Relaxed point defects in LiInBe2Te4 (I-42m)

Each is one defect in a periodic cell, named by the atoms that it adds and removes. Nearby atoms may have rearranged, and its site needn't be the most stable one. Unless it was free, the lattice is the bulk crystal's, which may come from another functional.

One interstitial H atom (Be12HIn6Li6Te24, charge +1), loosely relaxed in r2SCAN+rVV10:
49
Lattice="2.9551 -8.8653 -6.1589 2.9551 8.8653 -6.1589 8.8653 -2.9551 6.1589" pbc="T T T"
H 6.165 0.254 -10.647
Be 5.946 -2.949 -9.214
Be 8.955 -0.058 -9.11
Be 5.847 3.038 -9.108
Te 4.338 -4.345 -7.918
Te 7.451 -1.541 -7.838
Te 4.362 1.541 -7.848
In 5.944 -5.884 -6.305
Li 8.825 -3.02 -6.108
In 5.911 0.012 -6.112
In 11.821 -0.028 -6.092
Li 2.945 2.974 -6.135
Li 8.871 2.955 -6.132
In 5.907 5.941 -6.099
Te 7.366 -4.462 -4.382
Te 13.374 -4.352 -4.383
Te 4.358 -1.558 -4.427
Te 10.257 -1.57 -4.394
Te 7.463 1.542 -4.393
Te 4.375 4.376 -4.395
Te 4.463 -7.362 -4.238
Be 8.881 -5.936 -3.06
Be 5.876 -2.953 -3.064
Be 2.953 -0.012 -3.103
Be 8.861 -0.007 -3.059
Be 5.932 2.965 -3.075
Be 11.812 2.961 -3.065
Be 11.806 -2.936 -3.045
Te 4.517 1.379 -1.766
Te 10.395 -10.356 -1.742
Te 7.368 -7.327 -1.671
Te 4.489 -4.461 -1.671
Te 10.388 -4.488 -1.73
Te 1.448 -1.426 -1.735
Te 7.323 -1.437 -1.74
Te 10.41 1.417 -1.729
Te 7.325 4.52 -1.724
Li 11.789 -5.919 0.004
In 8.854 -2.954 0.016
Li 5.936 -0.003 0.002
In 8.878 2.976 -0.032
Te 10.407 -1.419 1.742
Te 7.354 1.446 1.726
Te 10.403 -7.322 1.774
Te 7.326 -4.49 1.762
Te 4.52 -1.39 1.769
Be 8.871 0.004 3.049
Be 5.921 -2.951 3.094
Li 8.835 -2.976 6.021

One interstitial H atom (Be12HIn6Li6Te24, charge -1), loosely relaxed in r2SCAN+rVV10:
49
Lattice="2.9551 -8.8653 -6.1589 2.9551 8.8653 -6.1589 8.8653 -2.9551 6.1589" pbc="T T T"
Be 5.9 -3.004 -9.274
Be 8.803 -0.064 -9.193
Te 4.371 -4.422 -7.972
Te 7.379 -1.593 -7.856
Te 4.303 1.461 -7.924
In 5.787 -0.003 -6.174
In 5.887 5.872 -6.176
In 5.821 -5.866 -6.052
Li 8.824 -2.998 -6.145
Li 14.722 -2.981 -6.123
In 11.769 -0.062 -6.098
Li 8.833 2.912 -6.148
Li 3.127 -3.179 -5.974
H 4.304 -4.521 -4.821
Te 4.363 4.312 -4.454
Te 4.342 -7.522 -4.383
Te 13.305 -4.417 -4.398
Te 10.237 -1.619 -4.369
Te 7.423 1.494 -4.421
Te 7.488 -4.389 -4.336
Te 4.382 -1.517 -4.308
Be 3.616 -5.202 -3.839
Be 8.878 -0.003 -3.068
Be 5.896 2.911 -3.077
Be 8.844 -5.97 -2.994
Be 11.767 -3.051 -2.957
Be 5.999 -2.88 -3.001
Be 2.967 0.024 -3.011
Be 11.741 3.003 -3.021
Be 8.814 5.901 -3.047
Te 10.364 -10.419 -1.703
Te 7.276 -7.409 -1.697
Te 4.59 -4.418 -1.724
Te 1.397 -1.409 -1.697
Te 7.401 -1.379 -1.657
Te 10.379 1.423 -1.697
Te 4.468 1.458 -1.677
Te 7.295 4.46 -1.719
Te 10.413 -4.642 -1.625
In 8.888 -3.026 0.033
Li 11.801 -0.105 -0.029
Li 5.845 -0.033 0.015
In 8.811 2.915 0.035
Te 10.23 -7.28 1.779
Te 7.256 -4.491 1.768
Te 4.434 -1.454 1.767
Te 10.385 -1.452 1.774
Te 7.267 1.366 1.769
Be 8.832 -0.042 3.076

One interstitial H atom (Be12HIn6Li6Te24, atomic moments summing to 0.5 μB), loosely relaxed in r2SCAN+rVV10:
49
Lattice="2.9551 -8.8653 -6.1589 2.9551 8.8653 -6.1589 8.8653 -2.9551 6.1589" pbc="T T T"
H 5.93 0.003 -10.28
Be 5.924 -2.96 -9.222
Be 8.895 -0.008 -9.194
Be 5.904 2.985 -9.193
Te 4.391 -4.373 -7.901
Te 7.458 -1.545 -7.874
Te 4.367 1.56 -7.865
In 5.966 -5.863 -6.151
Li 2.98 -2.972 -6.159
Li 8.896 -2.972 -6.167
In 5.91 -0.001 -6.157
In 11.831 0.008 -6.125
Te 4.381 -7.439 -4.38
Te 13.364 -4.351 -4.403
Te 7.508 -4.331 -4.378
Te 10.284 -1.55 -4.411
Te 4.381 -1.545 -4.415
Te 7.46 1.537 -4.429
Te 4.359 4.379 -4.427
Be 5.933 -2.941 -3.065
Be 2.967 0.007 -3.076
Be 8.875 0.005 -3.083
Be 5.915 2.959 -3.11
Be 8.879 -5.907 -3.047
Be 11.816 -2.934 -3.047
Te 4.503 1.437 -1.759
Te 7.326 4.49 -1.764
Te 10.406 -10.395 -1.709
Te 7.338 -7.32 -1.7
Te 4.503 -4.471 -1.714
Te 10.415 -4.481 -1.703
Te 1.431 -1.411 -1.724
Te 7.338 -1.397 -1.721
Te 10.388 1.435 -1.744
Li 5.914 -5.899 0.012
In 2.962 -2.94 0.022
In 8.865 -2.942 0.013
Li 0.017 0.007 -0.016
Li 5.888 0.014 -0.013
Li 11.789 0.024 -0.001
In 8.82 2.941 0.012
Te 10.41 -1.408 1.75
Te 10.424 -7.309 1.759
Te 7.332 -4.488 1.752
Te 4.505 -1.401 1.754
Te 7.287 1.382 1.774
Be 8.868 -5.904 3.089
Be 5.918 -2.95 3.091
Be 8.868 0 3.089
